Relaxed structures from a DFT study of the etch step (*N)2(*NH)Si(CH3) + HF(g) → (*N)2SiF(CH3)···*NH2 (HF adding across the Si-N back bond (to *NH)) on β-Si3N4(0001) with 6.0 NH2 and 6.0 NH per nm²

They can include metastable forms, forms that only their symmetry keeps from distorting, and reference structures, such as a clean host or a free molecule. Many lattices were held, and may come from another functional. Learned potentials proposed many of the starting structures, and made any amorphous part.

A slab (1 C, 1 F, 47 H, 68 N and 45 Si atoms), relaxed in r2SCAN+rVV10 with the first 60 atoms held:
162
Lattice="13.1581 0 0 -6.5791 11.3953 0 0 0 25" pbc="T T F"
H 10.907 0.976 6
H 6.859 1.361 6
H 1.971 1.461 6
H 4.328 4.775 6
H 0.28 5.159 6
H 8.55 5.26 6
H -2.251 8.573 6
H 6.859 8.958 6
H 1.971 9.058 6
H 4.546 1.866 6.36
H -0.657 2.727 6.36
H 9.269 3.005 6.359
H -2.033 5.664 6.36
H 5.922 6.525 6.36
H 2.689 6.803 6.359
H 4.546 9.463 6.36
H -0.657 10.323 6.36
H -3.89 10.602 6.359
N 8.772 0 7.197
Si 10.487 0.212 7.197
Si 7.731 1.379 7.197
Si 1.52 2.207 7.197
N -0.203 2.392 7.197
N 4.609 2.426 7.197
N 8.752 2.779 7.197
N 2.193 3.798 7.197
Si 3.908 4.011 7.197
Si 1.152 5.177 7.197
Si 8.099 6.006 7.197
N -1.97 6.225 7.197
N 6.376 6.191 7.197
N 2.173 6.577 7.197
N -4.386 7.597 7.197
Si -2.672 7.809 7.197
Si 7.731 8.975 7.197
Si 1.52 9.804 7.197
N -0.203 9.989 7.197
N 4.609 10.023 7.197
N -4.406 10.375 7.197
N 4.386 0 8.649
N 10.985 1.02 8.649
N 1.97 1.372 8.649
N 6.783 1.406 8.649
Si 5.059 1.591 8.649
Si -1.152 2.42 8.649
Si 9.251 3.586 8.649
N -2.193 3.799 8.649
N 4.406 4.818 8.649
N 0.203 5.205 8.649
N 8.549 5.171 8.649
Si -1.52 5.389 8.649
Si 5.427 6.218 8.649
Si 2.672 7.384 8.649
N 4.386 7.597 8.649
N -2.173 8.617 8.649
N 1.97 8.969 8.649
N 6.782 9.003 8.649
Si 5.059 9.188 8.649
Si -1.152 10.017 8.649
Si -3.908 11.183 8.649
Si 10.504 0.194 10.108
Si 7.739 1.382 10.098
Si 1.519 2.194 10.138
N -0.22 2.404 10.11
N 4.618 2.414 10.09
N 8.753 2.788 10.09
N 2.19 3.791 10.115
Si 3.907 3.996 10.098
Si 1.159 5.179 10.095
Si 8.073 6.01 10.101
N -1.971 6.219 10.079
N 6.349 6.178 10.102
N 2.176 6.586 10.09
N 8.768 7.596 10.132
Si -2.67 7.802 10.098
Si 7.741 8.991 10.104
Si 1.509 9.8 10.103
N -0.212 9.989 10.09
N 4.628 10.008 10.1
N -4.389 10.382 10.085
N 2.204 11.393 10.14
Si 5.078 1.583 11.543
Si -1.225 2.449 11.508
Si 9.211 3.615 11.541
N 0.198 5.205 11.541
Si -1.516 5.406 11.534
Si 2.672 7.391 11.549
Si -1.161 9.999 11.548
N 11.006 1.002 11.581
N 1.924 1.348 11.595
N 6.802 1.418 11.553
N 10.923 3.828 11.599
N 4.38 4.779 11.565
N 8.499 5.177 11.559
Si 5.398 6.175 11.568
N 4.39 7.584 11.639
N -2.146 8.58 11.552
N 1.951 8.964 11.556
N 6.81 9.022 11.565
Si 5.091 9.166 11.557
Si -3.903 11.186 11.553
N -2.18 11.394 11.621
N 4.56 2.436 12.927
N 8.754 2.719 12.924
N -2.033 6.239 12.925
N 2.186 6.498 12.921
N -0.156 10.018 12.932
N 4.543 10.013 12.93
N -4.27 10.227 12.898
Si 10.477 0.182 13.027
Si 7.723 1.357 13.015
N -0.322 2.633 13.043
Si 3.786 3.964 12.998
Si 1.167 5.131 12.987
Si 8.092 6.002 13.028
N 6.397 6.202 12.958
Si -2.689 7.816 13.014
Si 7.753 8.969 13.025
Si 1.535 9.796 13.018
N 2.09 3.7 13.111
Si 1.395 1.952 13.184
N 8.768 7.575 13.196
N 2.191 11.393 13.185
H -0.423 3.593 13.412
F 0.413 0.508 13.501
H 4.241 1.776 13.628
H -2.447 5.601 13.604
H 2.945 6.433 13.602
H 6.063 6.898 13.628
H 4.134 9.377 13.615
H -3.53 10.2 13.595
H -0.508 10.681 13.622
H -0.92 2.095 13.701
H 9.44 2.824 13.665
N 6.731 1.314 14.428
N 4.229 4.879 14.404
N 0.132 5.12 14.382
N 8.651 5.147 14.433
N -2.208 8.684 14.431
N 6.736 8.913 14.421
N 2.089 8.956 14.418
N 11.02 0.992 14.473
H 5.211 5.096 14.524
H -0.498 5.899 14.517
H 1.8 7.994 14.534
H 6.128 9.715 14.527
H 6.087 2.079 14.578
H 8.222 4.247 14.609
H -1.22 8.861 14.553
H 11.879 0.613 14.857
C 2.185 1.581 14.87
H 2.447 0.528 14.994
H 10.325 1.109 15.198
H 3.017 2.221 15.172
H 0.582 4.832 15.24
H 7.193 1.036 15.283
H 3.804 4.577 15.271
H 8.618 5.718 15.269
H -2.637 8.359 15.288
H 7.25 8.745 15.277
H 2.047 9.472 15.286
H 1.375 1.772 15.59

A slab (1 C, 1 F, 47 H, 68 N and 45 Si atoms), relaxed in r2SCAN+rVV10 with the first 60 atoms held:
162
Lattice="13.1581 0 0 -6.5791 11.3953 0 0 0 25" pbc="T T F"
H 10.907 0.976 6
H 6.859 1.361 6
H 1.971 1.461 6
H 4.328 4.775 6
H 0.28 5.159 6
H 8.55 5.26 6
H -2.251 8.573 6
H 6.859 8.958 6
H 1.971 9.058 6
H 4.546 1.866 6.36
H -0.657 2.727 6.36
H 9.269 3.005 6.359
H -2.033 5.664 6.36
H 5.922 6.525 6.36
H 2.689 6.803 6.359
H 4.546 9.463 6.36
H -0.657 10.323 6.36
H -3.89 10.602 6.359
N 8.772 0 7.197
Si 10.487 0.212 7.197
Si 7.731 1.379 7.197
Si 1.52 2.207 7.197
N -0.203 2.392 7.197
N 4.609 2.426 7.197
N 8.752 2.779 7.197
N 2.193 3.798 7.197
Si 3.908 4.011 7.197
Si 1.152 5.177 7.197
Si 8.099 6.006 7.197
N -1.97 6.225 7.197
N 6.376 6.191 7.197
N 2.173 6.577 7.197
N -4.386 7.597 7.197
Si -2.672 7.809 7.197
Si 7.731 8.975 7.197
Si 1.52 9.804 7.197
N -0.203 9.989 7.197
N 4.609 10.023 7.197
N -4.406 10.375 7.197
N 4.386 0 8.649
N 10.985 1.02 8.649
N 1.97 1.372 8.649
N 6.783 1.406 8.649
Si 5.059 1.591 8.649
Si -1.152 2.42 8.649
Si 9.251 3.586 8.649
N -2.193 3.799 8.649
N 4.406 4.818 8.649
N 0.203 5.205 8.649
N 8.549 5.171 8.649
Si -1.52 5.389 8.649
Si 5.427 6.218 8.649
Si 2.672 7.384 8.649
N 4.386 7.597 8.649
N -2.173 8.617 8.649
N 1.97 8.969 8.649
N 6.782 9.003 8.649
Si 5.059 9.188 8.649
Si -1.152 10.017 8.649
Si -3.908 11.183 8.649
Si 10.491 0.191 10.093
Si 7.74 1.375 10.094
N -0.212 2.388 10.09
N 4.623 2.419 10.092
N 8.766 2.78 10.095
N 2.194 3.787 10.116
Si 3.905 4.001 10.094
Si 1.166 5.172 10.095
Si 8.086 6.013 10.098
N -1.959 6.214 10.093
N 6.363 6.192 10.091
N 2.172 6.588 10.09
N -4.385 7.601 10.13
Si -2.665 7.8 10.101
Si 7.74 8.996 10.101
Si 1.498 9.799 10.1
N -0.225 9.991 10.098
N 4.619 10.009 10.096
N -4.407 10.404 10.1
N 2.197 11.386 10.121
Si 1.526 2.185 10.161
N 6.804 1.38 11.543
Si 5.085 1.598 11.548
Si -1.187 2.403 11.495
Si 9.248 3.603 11.542
N 4.382 4.832 11.529
N 0.223 5.178 11.548
N 8.538 5.173 11.549
Si -1.489 5.39 11.548
Si 5.409 6.208 11.544
N 6.781 8.987 11.545
N 10.987 0.992 11.561
N -2.188 3.799 11.637
Si 2.657 7.392 11.552
N 4.375 7.596 11.648
N -2.172 8.6 11.554
N 1.942 8.967 11.553
Si 5.07 9.173 11.552
Si -1.183 10.016 11.557
Si -3.944 11.228 11.578
N 4.374 0.016 11.662
N 1.925 1.394 11.652
N 4.705 2.552 12.911
N 8.751 2.714 12.915
N 6.411 6.187 12.929
N -2.011 6.256 12.922
N 2.152 6.533 12.94
N -0.177 10.003 12.943
N 4.557 10.032 12.946
N -4.424 10.261 12.902
Si 10.445 0.191 13.007
Si 7.719 1.358 13.009
N -0.206 2.385 12.968
Si 3.902 4.053 12.998
Si 1.163 5.146 13.015
Si 8.103 5.99 13.01
Si -2.69 7.822 13.013
Si 7.708 8.92 13.004
Si 1.514 9.789 13.013
N 2.212 3.792 13.143
N 8.769 7.565 13.183
N 2.17 11.382 13.151
Si 1.624 2.172 13.367
H -0.409 3.266 13.475
H -0.718 1.725 13.611
H -2.329 5.618 13.646
H 2.91 6.488 13.623
H 6.073 6.857 13.622
H 4.104 9.388 13.599
H -3.728 10.256 13.642
H -0.532 10.652 13.643
H 4.545 1.959 13.712
H 9.169 3.081 13.76
H 3.556 0.522 14.07
N 11.103 0.952 14.424
N 0.131 5.043 14.379
N 4.295 4.95 14.422
N 8.604 5.135 14.448
N -2.255 8.704 14.432
N 6.703 8.82 14.41
N 2.096 8.981 14.423
C 2.731 1.095 14.492
N 6.781 1.327 14.461
H 6.022 9.554 14.539
H 5.259 5.161 14.633
H -0.473 5.806 14.637
H 1.793 8.03 14.583
H -1.276 8.891 14.596
H 6.231 2.134 14.715
H 7.996 4.376 14.733
H 10.613 1.696 14.902
F 0.895 2.505 14.992
H 2.096 0.412 15.06
H 11.559 0.353 15.098
H 0.436 4.45 15.14
H 3.128 1.807 15.226
H 3.763 4.696 15.244
H 8.725 5.765 15.233
H 7.254 0.935 15.264
H -2.733 8.43 15.28
H 7.204 8.626 15.267
H 2.077 9.53 15.272

A slab (1 C, 1 F, 47 H, 68 N and 45 Si atoms), relaxed in r2SCAN+rVV10 with the first 60 atoms held:
162
Lattice="13.1581 0 0 -6.5791 11.3953 0 0 0 25" pbc="T T F"
H 10.907 0.976 6
H 6.859 1.361 6
H 1.971 1.461 6
H 4.328 4.775 6
H 0.28 5.159 6
H 8.55 5.26 6
H -2.251 8.573 6
H 6.859 8.958 6
H 1.971 9.058 6
H 4.546 1.866 6.36
H -0.657 2.727 6.36
H 9.268 3.005 6.359
H -2.033 5.664 6.36
H 5.922 6.525 6.36
H 2.69 6.803 6.359
H 4.546 9.463 6.36
H -0.657 10.323 6.36
H -3.89 10.602 6.359
N 8.772 0 7.197
Si 10.487 0.212 7.197
Si 7.731 1.378 7.197
Si 1.52 2.207 7.197
N -0.203 2.392 7.197
N 4.609 2.426 7.197
N 8.752 2.779 7.197
N 2.193 3.798 7.197
Si 3.908 4.011 7.197
Si 1.152 5.177 7.197
Si 8.099 6.006 7.197
N -1.97 6.225 7.197
N 6.376 6.19 7.197
N 2.173 6.577 7.197
N -4.386 7.597 7.197
Si -2.672 7.809 7.197
Si 7.731 8.975 7.197
Si 1.52 9.804 7.197
N -0.203 9.989 7.197
N 4.609 10.023 7.197
N -4.406 10.375 7.197
N 4.386 0 8.649
N 10.985 1.02 8.649
N 1.97 1.372 8.649
N 6.782 1.406 8.649
Si 5.059 1.591 8.649
Si -1.152 2.42 8.649
Si 9.251 3.586 8.649
N -2.193 3.798 8.649
N 4.406 4.818 8.649
N 0.203 5.205 8.649
N 8.549 5.171 8.649
Si -1.52 5.39 8.649
Si 5.427 6.218 8.649
Si 2.672 7.384 8.649
N 4.386 7.597 8.649
N -2.173 8.617 8.649
N 1.97 8.969 8.649
N 6.782 9.003 8.649
Si 5.059 9.188 8.649
Si -1.152 10.017 8.649
Si -3.908 11.183 8.649
Si 10.504 0.194 10.108
Si 7.739 1.382 10.099
Si 1.519 2.195 10.138
N -0.221 2.404 10.111
N 4.619 2.414 10.09
N 8.753 2.789 10.091
N 2.189 3.791 10.115
Si 3.907 3.996 10.098
Si 1.158 5.179 10.095
Si 8.072 6.01 10.101
N -1.971 6.219 10.08
N 6.348 6.177 10.102
N 2.176 6.586 10.09
N 8.768 7.596 10.132
Si -2.67 7.803 10.098
Si 7.741 8.991 10.104
Si 1.509 9.8 10.103
N -0.212 9.989 10.09
N 4.628 10.008 10.1
N -4.389 10.382 10.085
N 2.204 11.393 10.141
Si 5.078 1.583 11.544
Si -1.226 2.45 11.509
Si 9.211 3.616 11.543
N 0.198 5.205 11.541
Si -1.516 5.407 11.534
Si 2.671 7.391 11.55
Si -1.161 9.999 11.548
N 11.006 1.002 11.582
N 1.925 1.349 11.594
N 6.802 1.42 11.555
N 10.922 3.828 11.6
N 4.38 4.777 11.566
N 8.499 5.178 11.56
Si 5.397 6.175 11.568
N 4.389 7.583 11.637
N -2.146 8.58 11.552
N 1.95 8.964 11.557
N 6.81 9.023 11.565
Si 5.09 9.165 11.556
Si -3.902 11.186 11.553
N -2.18 11.394 11.621
N 4.558 2.434 12.928
N 8.755 2.72 12.927
N -2.034 6.24 12.926
N 2.185 6.498 12.922
N -0.156 10.019 12.932
N 4.54 10.01 12.928
N -4.268 10.23 12.899
Si 10.478 0.18 13.027
Si 7.724 1.358 13.017
N -0.324 2.633 13.045
Si 3.786 3.963 12.999
Si 1.167 5.131 12.987
Si 8.091 6.005 13.028
N 6.396 6.204 12.958
Si -2.689 7.816 13.014
Si 7.753 8.972 13.025
Si 1.535 9.797 13.019
N 2.09 3.699 13.111
Si 1.392 1.951 13.183
N 8.768 7.577 13.194
N 2.192 11.393 13.188
H -0.423 3.594 13.414
F 0.411 0.505 13.492
H 4.234 1.774 13.627
H -2.45 5.602 13.604
H 2.945 6.431 13.602
H 6.063 6.901 13.627
H 4.127 9.373 13.61
H -3.525 10.195 13.591
H -0.507 10.684 13.62
H -0.923 2.098 13.704
H 9.441 2.823 13.667
N 6.731 1.315 14.43
N 4.229 4.878 14.405
N 0.131 5.118 14.381
N 8.649 5.155 14.435
N -2.209 8.687 14.431
N 6.737 8.915 14.422
N 2.09 8.956 14.419
N 11.03 0.981 14.475
H 5.209 5.1 14.523
H -0.501 5.896 14.517
H 1.802 7.993 14.535
H 6.119 9.71 14.522
H 6.085 2.078 14.578
H 8.226 4.253 14.614
H -1.221 8.866 14.55
H 11.902 0.601 14.83
C 2.168 1.583 14.875
H 2.416 0.527 15.007
H 10.348 1.054 15.217
H 3.006 2.214 15.182
H 0.58 4.828 15.239
H 7.192 1.037 15.285
H 3.805 4.577 15.272
H 8.616 5.728 15.27
H -2.635 8.36 15.288
H 7.254 8.762 15.279
H 2.049 9.472 15.287
H 1.354 1.788 15.587
